Relaxed surfaces of NiNb3S6 (P6322)

Miller indices refer to the conventional cell with roughly a = 5.8 Å, c = 11.9 Å. A slab's termination, or an adsorbate's site, needn't be the most stable one. Unless it was free, the lattice is the bulk crystal's, which may come from another functional.

A (0001) slab (12 Nb, 4 Ni and 24 S atoms, net moment 0.2 μB), relaxed in r2SCAN:
40
Lattice="5.8003 0 0 0 10.0465 0 0 0 26.7526" pbc="T T F"
Ni 2.879 8.37 7.851
S 1.907 0.023 8.823
S 4.849 1.682 8.829
S 4.835 5.011 8.833
S 1.915 6.668 8.826
S 4.847 8.38 8.797
S 1.946 3.355 8.85
Nb 5.765 0.001 10.4
Nb 2.937 1.68 10.36
Nb 0.002 3.348 10.398
Nb 2.934 5.02 10.403
Nb 5.762 6.695 10.361
Nb 2.903 8.373 10.49
S 1.92 0.018 11.945
S 1.942 3.34 11.943
S 1.915 6.686 11.945
S 4.84 1.678 11.964
S 4.846 5.019 11.963
S 4.839 8.374 11.969
Ni 2.889 1.674 13.37
Ni 0.011 6.697 13.382
S 0.986 1.663 14.808
S 3.862 3.351 14.784
S 0.98 5.041 14.807
S 3.86 6.701 14.789
S 0.958 8.363 14.81
S 3.854 10.042 14.79
Nb 5.798 3.35 16.263
Nb 5.766 10.044 16.35
Nb 2.939 1.672 16.391
Nb 2.936 5.024 16.353
Nb 5.764 6.703 16.393
Nb 2.898 8.371 16.355
S 0.985 1.644 17.927
S 0.993 5.046 17.929
S 3.852 6.705 17.924
S 0.954 8.379 17.902
S 3.866 10.034 17.92
S 3.853 3.357 17.956
Ni 0.021 3.347 18.902

A (0001) slab (6 Nb, 2 Ni and 12 S atoms, net moment 0.2 μB), relaxed in r2SCAN with the first 10 atoms held:
20
Lattice="5.8003 0 0 -2.9002 5.0232 0 0 0 25.3179" pbc="T T F"
Nb 2.9 1.674 10.347
Nb 0 0 10.383
Nb 0 3.349 10.419
S 1.932 0.009 11.942
S 4.826 1.669 11.942
S 1.942 3.346 11.942
Ni 2.9 1.674 13.376
S 3.868 0.009 14.811
S 0.974 1.669 14.811
S 3.858 3.346 14.811
Ni 0 3.349 7.835
S 1.911 0.027 8.781
S 4.821 1.641 8.781
S 1.968 3.354 8.781
Nb 0 0 16.365
Nb 2.9 1.674 16.407
Nb 0 3.349 16.359
S 0.959 1.676 17.919
S -1.928 3.355 17.919
S 0.969 5.015 17.919
